Relaxed surfaces of BeSb2Cs4 (R-3m)

Miller indices refer to the conventional cell with roughly a = 6.4 Å, c = 29.2 Å. A slab's termination, or an adsorbate's site, needn't be the most stable one. Unless it was free, the lattice is the bulk crystal's, which may come from another functional.

A (0001) slab (2 Be, 8 Cs and 4 Sb atoms), relaxed in r2SCAN+rVV10:
14
Lattice="6.3812 0 0 -3.1906 5.5263 0 0 0 33.4804" pbc="T T F"
Cs 0 0 8.243
Sb 0 3.684 9.588
Cs 3.191 1.842 11.06
Be 0 3.684 11.855
Cs 0 0 12.797
Sb 0 3.684 14.13
Cs 3.191 1.842 15.547
Cs 0 3.684 17.933
Sb 3.191 1.842 19.351
Cs 0 0 20.683
Be 3.191 1.842 21.625
Cs 0 3.684 22.421
Sb 3.191 1.842 23.893
Cs 0 0 25.237

A (10-11) slab (3 Be, 12 Cs and 6 Sb atoms), relaxed in r2SCAN+rVV10:
21
Lattice="6.3812 0 0 -3.1906 9.9244 0 0 0 31.1875" pbc="T T F"
Cs 3.191 0.672 8.178
Cs 0 5.907 9.016
Sb 0 2.255 9.822
Be 3.191 9.918 10.071
Sb 3.191 7.674 10.428
Cs 3.191 3.973 11.383
Cs 0 9.382 12.087
Cs 0 1.532 13.642
Cs 3.191 6.999 14.392
Sb 3.191 3.266 15.246
Be 3.191 1.026 15.594
Sb 0 8.71 15.941
Cs 0 4.977 16.795
Cs 0 0.519 17.546
Cs 3.191 2.594 19.101
Cs 0 8.003 19.804
Sb 0 4.301 20.759
Be 0 2.058 21.116
Sb 3.191 9.721 21.365
Cs 3.191 6.069 22.172
Cs 3.191 1.38 23.01

A (1 0 -1 10) slab (4 Be, 16 Cs and 8 Sb atoms), relaxed in r2SCAN+rVV10 with the first 14 atoms held:
28
Lattice="6.3812 0 0 0 20.8431 0 0 0 28.9077" pbc="T T F"
Cs 0 8.713 12.215
Sb 3.191 6.437 12.579
Cs 0 4.15 12.961
Be 0 12.381 13.161
Cs 0 20.613 13.361
Sb 3.191 18.326 13.743
Cs 0 16.049 14.107
Cs 3.191 13.598 14.801
Sb 0 11.321 15.164
Cs 3.191 9.034 15.546
Be 3.191 17.266 15.747
Cs 3.191 4.654 15.947
Sb 0 2.367 16.329
Cs 3.191 0.09 16.692
Cs 0 11.008 8.213
Cs 0 6.538 8.638
Sb 3.191 8.753 8.661
Be 3.191 7.511 10.558
Cs 3.191 15.726 10.799
Sb 0 13.499 11.181
Cs 3.191 11.194 11.616
Cs 0 18.453 17.292
Sb 3.191 16.148 17.727
Cs 0 13.921 18.109
Be 0 1.293 18.35
Sb 0 0.051 20.247
Cs 3.191 2.266 20.27
Cs 3.191 18.639 20.695

A (10-17) slab (4 Be, 16 Cs and 8 Sb atoms), relaxed in r2SCAN+rVV10 with the first 8 atoms held:
28
Lattice="6.3812 0 0 -3.1906 16.167 0 0 0 30.0191" pbc="T T F"
Be 0 11.759 13.343
Sb 0 1.367 14.868
Cs 3.191 3.686 14.857
Cs 0 15.229 14.863
Cs 3.191 8.074 15.162
Sb 0 10.392 15.151
Cs 3.191 12.698 15.156
Be 0 0 16.676
Cs 0 6.677 7.948
Cs 0 11.164 8.203
Sb 3.191 8.89 8.343
Be 3.191 7.336 10
Cs 3.191 15.315 11.52
Sb 0 13.148 11.552
Cs 3.191 10.761 11.669
Sb 3.191 5.94 11.809
Cs 0 8.305 11.768
Cs 0 3.831 11.954
Cs 0 7.928 18.065
Sb 3.191 5.819 18.21
Cs 0 3.454 18.251
Cs 3.191 0.998 18.351
Cs 0 12.611 18.499
Sb 3.191 14.779 18.467
Be 3.191 4.424 20.019
Sb 3.191 2.869 21.676
Cs 0 0.595 21.816
Cs 0 5.083 22.071
